Relaxed point defects in Ga2MgSiN4 (Pmn21)

Each is one defect in a periodic cell, named by the atoms that it adds and removes. Nearby atoms may have rearranged, and its site needn't be the most stable one. Unless it was free, the lattice is the bulk crystal's, which may come from another functional.

Si in place of one N atom (Ga16Mg8N31Si9, charge +5), loosely relaxed in r2SCAN:
64
Lattice="6.4035 5.3871 -5.0908 6.4035 -5.3871 -5.0908 -6.4035 5.3871 -5.0908" pbc="T T T"
N 6.403 4.322 -13.516
Ga 4.839 3.611 -12.712
Ga 7.968 3.61 -12.713
Si 3.224 6.36 -12.692
N 3.156 1.091 -10.966
N 9.65 1.095 -10.967
N 3.206 6.427 -10.962
N 4.966 3.624 -10.78
N 7.839 3.625 -10.781
N 1.417 8.971 -10.767
N 1.296 3.695 -10.626
N 6.403 0.761 -10.444
Ga 1.546 1.753 -10.162
Ga 4.7 1.841 -10.158
Ga 8.105 1.842 -10.158
Si 6.402 4.399 -10.165
Mg 3.2 4.522 -10.193
Ga 1.62 7.159 -10.161
Si 0.001 9.786 -10.16
Si -0.004 4.417 -9.415
N 6.404 4.289 -8.424
N 6.406 -1.036 -8.196
Mg 6.402 1.123 -8.16
N -1.734 1.789 -8.207
N 1.733 1.786 -8.204
N 4.554 1.793 -8.228
N 8.252 1.794 -8.227
N -1.758 7.127 -8.212
N 1.755 7.125 -8.212
N 3.135 -0.706 -8.138
N 9.675 -0.703 -8.142
N 3.181 4.646 -8.077
Ga 4.526 -1.888 -7.906
Ga 8.282 -1.886 -7.95
Mg -0.002 0.825 -7.652
Si 3.18 0.97 -7.6
Ga 4.81 3.606 -7.601
Ga 7.999 3.608 -7.601
Si -3.179 6.328 -7.602
Si 3.178 6.329 -7.602
Ga -1.783 3.53 -7.464
Ga 1.79 3.524 -7.456
Mg -0.002 6.495 -7.406
Si 6.413 -0.936 -6.479
N 3.197 1.04 -5.871
N 4.99 3.582 -5.677
N 6.404 -4.68 -5.564
N 5.105 -1.694 -5.56
N -0.002 0.694 -5.571
N -1.434 3.625 -5.557
N 6.403 0.548 -5.465
N 1.437 3.624 -5.546
Ga 4.858 -3.634 -5.072
Mg 3.202 -0.865 -5.104
Ga -1.573 1.684 -5.097
Ga 1.57 1.676 -5.098
Ga 4.783 1.771 -5.07
Si -0.001 4.449 -5.054
Mg -3.281 4.569 -5.141
Mg 3.289 4.575 -5.147
N -1.777 1.695 -3.151
N 1.775 1.692 -3.151
N 3.222 -0.74 -2.991
Mg -0.001 0.808 -2.556

Si in place of one N atom (Ga16Mg8N31Si9, charge +7), loosely relaxed in r2SCAN:
64
Lattice="6.4035 5.3871 -5.0908 6.4035 -5.3871 -5.0908 -6.4035 5.3871 -5.0908" pbc="T T T"
N 6.404 4.316 -13.666
Ga 4.813 3.57 -12.86
Ga 7.998 3.571 -12.86
N 3.185 1.036 -11.06
N 9.623 1.035 -11.058
N 3.227 6.391 -11.045
N 1.401 3.602 -10.889
N 4.954 3.577 -10.883
N 7.856 3.578 -10.885
N 1.433 8.953 -10.886
N 6.404 0.688 -10.728
Ga 4.786 1.653 -10.255
Ga 8.022 1.653 -10.255
Ga 1.582 7.132 -10.252
Ga 1.703 1.77 -10.201
Si 6.405 3.95 -10.185
Si 0.001 4.489 -10.179
Mg 3.21 4.491 -10.238
N 6.404 4.324 -8.499
N 0.002 4.355 -8.472
N 6.403 -1.089 -8.434
N 3.082 -0.677 -8.261
N 9.723 -0.683 -8.259
N 4.596 1.716 -8.32
N 8.214 1.712 -8.32
N -1.717 1.779 -8.3
N 1.721 1.78 -8.296
N -1.909 7.148 -8.338
N 1.917 7.149 -8.338
N 3.191 4.597 -8.172
Mg 0.002 0.831 -7.936
Mg 0.003 6.275 -7.756
Ga 4.645 -1.423 -7.708
Ga 8.16 -1.437 -7.709
Mg 6.404 0.93 -7.721
Si 3.139 0.983 -7.701
Si 9.673 0.98 -7.704
Ga 4.681 3.504 -7.674
Ga 8.128 3.5 -7.677
Ga -1.572 3.618 -7.684
Ga 1.575 3.619 -7.68
Si 3.246 6.254 -7.678
Mg 6.402 -2.777 -6.912
N 3.175 1.008 -5.951
N 5.002 -1.781 -5.8
N 4.974 3.566 -5.793
N -1.429 3.597 -5.709
N 1.427 3.6 -5.706
N 6.406 0.731 -5.639
Mg -3.257 4.525 -5.251
Mg 3.259 4.524 -5.252
Ga 4.825 1.744 -5.162
Si 6.406 4.338 -5.235
Ga 4.703 -3.615 -5.114
Mg 3.195 -0.894 -5.148
Si -0.003 4.408 -5.114
Ga -1.861 1.934 -5.023
Ga 1.862 1.938 -5.019
N -1.479 1.5 -3.162
N 1.479 1.495 -3.158
N 3.214 -0.789 -3.081
Si -0.004 0.52 -2.763
Si 3.162 0.869 -2.589
N 0.005 0.664 -0.899

Si in place of one N atom (Ga16Mg8N31Si9, charge -1), loosely relaxed in r2SCAN:
64
Lattice="6.4035 5.3871 -5.0908 6.4035 -5.3871 -5.0908 -6.4035 5.3871 -5.0908" pbc="T T T"
N 6.381 4.227 -13.608
Ga 4.802 3.589 -12.706
Ga 7.962 3.589 -12.708
N 3.181 0.994 -10.995
N 9.581 0.992 -10.996
N 3.099 6.477 -10.996
N 4.923 3.46 -10.767
N 7.84 3.46 -10.768
N 1.412 3.663 -10.795
N 1.412 8.995 -10.817
N 6.381 0.697 -10.687
Ga 1.627 1.822 -10.277
Mg 3.231 4.551 -10.253
Ga 4.779 1.665 -10.175
Ga 7.984 1.664 -10.177
Ga 1.534 7.162 -10.179
Si 6.382 4.197 -10.142
N 6.382 -1.069 -8.444
N 6.383 4.222 -8.394
N -0.021 4.306 -8.434
N -1.88 1.815 -8.348
N 1.837 1.814 -8.347
Mg -0.022 0.891 -8.243
N 4.629 1.709 -8.241
N 8.133 1.708 -8.242
N 3.195 4.657 -8.167
N -1.779 7.128 -8.243
N 1.735 7.127 -8.242
N 3.141 -0.727 -8.1
N 9.625 -0.727 -8.099
Mg 6.381 0.84 -7.655
Ga 4.746 3.562 -7.659
Ga 8.02 3.56 -7.657
Mg -0.022 6.223 -7.673
Ga 4.757 -1.742 -7.635
Ga 8.009 -1.741 -7.636
Si 3.178 0.967 -7.637
Si 9.586 0.969 -7.639
Ga -1.645 3.6 -7.639
Ga 1.603 3.601 -7.639
Si -3.202 6.329 -7.634
Si 3.158 6.328 -7.636
Si -0.022 0.796 -5.85
N 3.261 1.089 -5.903
N 4.949 -1.724 -5.704
N 4.949 3.607 -5.727
N -1.506 3.725 -5.689
N 1.464 3.724 -5.689
N 6.382 0.72 -5.569
N 6.381 -4.653 -5.538
Ga 4.73 -3.566 -5.187
Mg 3.129 -0.838 -5.162
Si 6.383 -0.954 -5.08
Ga 4.826 1.775 -5.089
Si -0.021 4.42 -5.099
Si 6.381 4.38 -5.149
Mg -3.274 4.526 -5.101
Mg 3.231 4.526 -5.101
Ga -1.756 1.883 -5.038
Ga 1.709 1.881 -5.04
N 3.166 -0.729 -3.075
N -1.85 1.81 -3.078
N 1.806 1.811 -3.079
Mg -0.022 0.85 -2.752

Si in place of one N atom (Ga16Mg8N31Si9, charge -3), loosely relaxed in r2SCAN:
64
Lattice="6.4035 5.3871 -5.0908 6.4035 -5.3871 -5.0908 -6.4035 5.3871 -5.0908" pbc="T T T"
N 6.399 4.297 -13.548
Ga 4.804 3.549 -12.714
Ga 7.98 3.589 -12.725
N 9.606 1.127 -11.164
N 3.175 1.081 -10.99
N 3.191 6.528 -11.042
N 1.345 3.585 -10.789
N 4.979 3.59 -10.795
N 7.828 3.595 -10.782
N 1.42 9.001 -10.812
N 6.308 0.878 -10.606
Mg 3.183 4.541 -10.493
Ga 1.534 1.753 -10.251
Ga 8.015 1.728 -10.234
Si 6.384 4.36 -10.175
Ga 1.566 7.162 -10.224
Ga 4.72 1.821 -10.143
N 10.899 0.998 -8.705
N -0.003 4.437 -8.523
N 6.395 4.228 -8.44
N 3.269 4.717 -8.404
N 6.34 -0.959 -8.288
N 1.724 1.704 -8.327
N 8.182 1.722 -8.279
N -1.801 7.112 -8.257
N 1.736 7.147 -8.298
N 4.538 1.776 -8.207
N 3.119 -0.739 -8.129
Ga 1.637 3.642 -7.88
N 9.523 -0.9 -7.795
Si 3.203 6.352 -7.785
Ga 7.917 -1.88 -7.675
Ga 4.721 -1.764 -7.686
Mg -0.138 0.948 -7.683
Si 9.575 0.862 -7.668
Mg 6.364 0.954 -7.675
Ga 8.053 3.574 -7.657
Si 3.125 0.93 -7.628
Ga 4.705 3.64 -7.647
Mg -0.019 6.227 -7.627
Ga -1.434 3.457 -7.466
N 3.214 0.912 -5.892
N 6.411 -4.707 -5.709
N 4.946 -1.761 -5.732
N 5.006 3.615 -5.712
Si 1.693 3.739 -5.654
N -0.04 0.625 -5.574
N 6.373 0.762 -5.635
N -1.57 3.859 -5.432
Ga 4.83 -3.6 -5.251
Ga -1.56 1.907 -5.254
Mg 3.209 -0.942 -5.073
Si 6.359 -0.929 -5.135
Ga 1.569 1.612 -5.066
Ga 4.753 1.778 -5.117
Si 6.416 4.415 -5.117
Mg -3.327 4.596 -5.1
Si -0.144 4.609 -4.935
Mg 3.612 4.856 -4.791
N -1.771 1.798 -3.251
N 1.722 1.625 -3.095
N 3.231 -0.78 -3.007
Mg -0.065 0.783 -2.688
Si 3.19 0.898 -2.536

Si in place of one N atom (Ga16Mg8N31Si9, charge +2, atomic moments summing to 0.6 μB), loosely relaxed in r2SCAN:
64
Lattice="6.4035 5.3871 -5.0908 6.4035 -5.3871 -5.0908 -6.4035 5.3871 -5.0908" pbc="T T T"
N 6.403 4.289 -13.531
Ga 4.713 3.656 -12.853
Ga 8.091 3.655 -12.852
Si 3.24 6.349 -12.722
Mg 6.4 2.04 -12.006
N 3.192 1.023 -11.001
N 9.614 1.024 -11.002
N 3.216 6.385 -10.987
N 5.018 3.501 -10.892
N 7.789 3.5 -10.892
N 1.43 3.607 -10.835
N 1.431 8.983 -10.766
N 6.404 0.727 -10.462
Ga 1.551 7.102 -10.306
Ga 1.564 1.767 -10.219
Si 6.403 4.377 -10.212
Mg 3.214 4.463 -10.239
Ga 4.699 1.721 -10.094
Ga 8.107 1.721 -10.095
N 6.404 4.278 -8.473
N 6.403 -1.16 -8.44
N -1.736 1.781 -8.253
N 1.737 1.778 -8.253
Si 0.013 5.243 -8.307
N -1.574 6.927 -8.267
N 1.566 6.912 -8.268
N 3.212 -0.723 -8.182
N 9.594 -0.72 -8.183
N 4.573 1.765 -8.217
N 8.234 1.767 -8.217
N 3.253 4.603 -8.14
Mg 6.404 0.845 -7.944
Ga 4.782 -1.818 -7.679
Ga 8.025 -1.817 -7.68
Mg 0 0.852 -7.665
Si 3.165 0.96 -7.63
Ga -1.678 3.608 -7.559
Ga 1.681 3.603 -7.557
Ga 4.818 3.581 -7.621
Ga 7.992 3.584 -7.621
Si -3.158 6.269 -7.645
Si 3.158 6.264 -7.645
N 6.402 0.792 -5.922
N 3.188 0.998 -5.895
N 4.975 -1.78 -5.743
N 4.974 3.595 -5.676
N 6.403 -4.693 -5.615
N 0 0.675 -5.572
N -1.442 3.573 -5.646
N 1.444 3.572 -5.644
Si 6.404 -0.856 -5.35
Ga 4.851 1.716 -5.211
Mg -3.203 4.499 -5.167
Mg 3.204 4.499 -5.168
Ga 4.839 -3.62 -5.128
Mg 3.19 -0.925 -5.149
Ga -1.602 1.729 -5.091
Ga 1.602 1.727 -5.089
Si 0.001 4.37 -5.078
Si 6.404 4.406 -5.107
N -1.869 1.736 -3.168
N 1.865 1.736 -3.167
N 3.153 -0.78 -3.05
Mg -0.002 0.847 -2.639

Si in place of one N atom (Ga16Mg8N31Si9, charge +4, atomic moments summing to 0.5 μB), loosely relaxed in r2SCAN:
64
Lattice="6.4035 5.3871 -5.0908 6.4035 -5.3871 -5.0908 -6.4035 5.3871 -5.0908" pbc="T T T"
N 6.403 4.284 -13.533
Ga 4.717 3.724 -12.832
Ga 8.089 3.729 -12.831
Si 3.226 6.338 -12.722
Mg 6.405 2.189 -11.903
N 3.211 1.019 -11.006
N 9.596 1.019 -11.006
N 3.222 6.378 -10.988
N 5.018 3.508 -10.883
N 7.79 3.508 -10.883
N 1.436 3.587 -10.812
N 1.437 8.984 -10.768
N 6.404 0.727 -10.507
Ga 1.595 7.129 -10.321
Ga 1.572 1.728 -10.235
Si 6.404 4.4 -10.196
Mg 3.221 4.457 -10.246
Ga 4.705 1.706 -10.078
Ga 8.103 1.706 -10.077
N 6.404 4.292 -8.463
N 6.403 -1.165 -8.444
Si -0.001 5.663 -8.372
N -1.741 1.745 -8.273
N 1.741 1.744 -8.273
N -1.485 6.848 -8.263
N 1.483 6.844 -8.264
N 3.233 -0.727 -8.187
N 9.574 -0.728 -8.186
N 4.593 1.76 -8.197
N 8.214 1.76 -8.196
N 3.19 4.588 -8.153
Mg 6.403 0.828 -7.882
Ga 4.776 -1.835 -7.685
Ga 8.031 -1.834 -7.684
Mg -0.001 0.852 -7.664
Si 3.179 0.951 -7.631
Ga -1.706 3.526 -7.562
Ga 1.708 3.524 -7.562
Ga 4.809 3.591 -7.627
Ga 7.999 3.591 -7.627
Si -3.126 6.249 -7.639
Si 3.125 6.248 -7.639
N 3.182 0.991 -5.897
N 6.403 0.754 -5.786
N 4.968 -1.801 -5.722
N -1.425 3.577 -5.686
N 1.425 3.577 -5.686
N 4.967 3.597 -5.678
N 6.404 -4.702 -5.631
N 0 0.688 -5.568
Si 6.403 -0.936 -5.392
Mg 3.184 -0.93 -5.155
Ga 4.809 1.743 -5.231
Mg -3.191 4.497 -5.174
Mg 3.191 4.497 -5.173
Ga 4.832 -3.659 -5.145
Ga -1.599 1.727 -5.094
Ga 1.599 1.727 -5.094
Si 0 4.384 -5.09
Si 6.404 4.404 -5.116
N -1.914 1.732 -3.179
N 1.912 1.733 -3.178
N 3.214 -0.798 -3.063
Mg 0 0.857 -2.648

Si in place of one N atom (Ga16Mg8N31Si9, charge +6, atomic moments summing to 0.5 μB), loosely relaxed in r2SCAN:
64
Lattice="6.4035 5.3871 -5.0908 6.4035 -5.3871 -5.0908 -6.4035 5.3871 -5.0908" pbc="T T T"
N 6.404 4.335 -13.659
Ga 4.816 3.579 -12.847
Ga 7.992 3.58 -12.847
N 3.198 1.035 -11.051
N 9.611 1.035 -11.051
N 3.231 6.397 -11.043
N 1.409 3.599 -10.887
N 4.962 3.587 -10.877
N 7.847 3.587 -10.876
N 1.432 8.964 -10.883
N 6.404 0.687 -10.73
Ga 4.809 1.69 -10.256
Ga 7.999 1.69 -10.256
Mg 3.204 4.493 -10.254
Ga 1.601 7.141 -10.251
Ga 1.702 1.756 -10.189
Si 6.404 4.16 -10.244
N 0.001 4.346 -8.473
N 6.405 4.361 -8.497
N 6.404 -1.111 -8.437
N 3.096 -0.691 -8.264
N 9.712 -0.692 -8.263
N 4.61 1.721 -8.316
N 8.199 1.721 -8.316
N -1.727 1.768 -8.288
N 1.729 1.768 -8.288
N -1.897 7.152 -8.328
N 1.899 7.152 -8.328
N 3.197 4.609 -8.179
Ga 4.63 -1.541 -7.763
Ga 8.178 -1.542 -7.763
Mg 0.001 0.833 -7.813
Mg 0.001 6.273 -7.758
Mg 6.405 0.889 -7.712
Si 3.158 0.971 -7.702
Si 9.65 0.97 -7.701
Ga 4.701 3.516 -7.684
Ga 8.108 3.515 -7.684
Ga -1.581 3.615 -7.682
Ga 1.583 3.615 -7.683
Si 3.239 6.268 -7.676
Mg 6.404 -2.756 -6.871
N 3.174 1.01 -5.953
N 4.996 -1.788 -5.796
N 4.974 3.577 -5.793
N -1.421 3.589 -5.712
N 1.423 3.589 -5.712
N 6.405 0.737 -5.623
Mg -3.24 4.505 -5.255
Mg 3.242 4.505 -5.254
Mg 3.201 -0.894 -5.163
Ga 4.805 1.754 -5.16
Si 6.404 4.345 -5.225
Ga 4.703 -3.631 -5.098
Si 6.405 -0.9 -5.091
Ga -1.703 1.832 -5.106
Ga 1.705 1.832 -5.107
Si 0.001 4.405 -5.12
N 3.208 -0.777 -3.087
N -1.485 1.541 -3.142
N 1.487 1.542 -3.143
Si 0.002 0.542 -2.735
Si 3.167 0.881 -2.585
N 0.001 0.674 -0.885

Si in place of one Mg atom (Ga16Mg7N32Si9, charge +2), relaxed in r2SCAN:
64
Lattice="6.4035 5.3871 -5.0908 6.4035 -5.3871 -5.0908 -6.4035 5.3871 -5.0908" pbc="T T T"
N 6.4 4.563 -13.482
Ga 8.044 3.608 -12.75
Ga 4.755 3.608 -12.75
Si 3.234 6.306 -12.725
N 3.18 1.063 -11.009
N 9.622 1.063 -11.008
N 3.208 6.438 -11.002
N 1.426 3.614 -10.797
N 4.964 3.617 -10.824
N 7.837 3.618 -10.824
N 1.412 9.021 -10.785
N 6.401 0.741 -10.659
Si 6.4 4.384 -10.253
Ga 1.561 1.771 -10.247
Ga 4.788 1.776 -10.215
Ga 8.014 1.777 -10.215
Mg 3.193 4.518 -10.235
Ga 1.578 7.159 -10.226
N -0.002 4.35 -8.466
N 6.4 4.353 -8.508
N 6.4 -1.054 -8.447
N 4.525 1.793 -8.274
N 8.277 1.793 -8.274
N -1.764 7.169 -8.27
N 1.757 7.169 -8.271
N 3.197 -0.736 -8.161
N 9.603 -0.736 -8.161
N -1.546 1.632 -8.186
N 1.539 1.634 -8.187
N 3.171 4.647 -8.139
Ga 4.797 -1.785 -7.663
Ga 8.003 -1.785 -7.663
Si -0.004 0.817 -7.669
Mg 6.4 0.888 -7.744
Ga -1.573 3.627 -7.65
Ga 1.569 3.627 -7.65
Ga 4.78 3.628 -7.662
Ga 8.021 3.628 -7.663
Mg -0.003 6.258 -7.678
Si 3.191 6.348 -7.666
Si 3.162 0.92 -7.636
N -0.002 0.705 -5.855
N 3.19 1.051 -5.913
N 4.973 -1.772 -5.705
N -1.42 3.625 -5.716
N 1.415 3.625 -5.716
N 4.988 3.635 -5.693
N 6.401 -4.649 -5.648
N 6.399 0.728 -5.639
Ga 4.837 -3.614 -5.156
Mg -3.2 4.527 -5.169
Mg 3.194 4.527 -5.169
Si 6.401 -0.95 -5.122
Mg 3.204 -0.869 -5.144
Ga -1.618 1.799 -5.132
Ga 1.614 1.8 -5.132
Ga 4.819 1.773 -5.135
Si -0.002 4.436 -5.094
Si 6.402 4.472 -5.139
N -1.771 1.745 -3.2
N 1.765 1.745 -3.2
N 3.228 -0.743 -3.049
Mg -0.003 0.864 -2.615
Si 3.207 0.959 -2.576
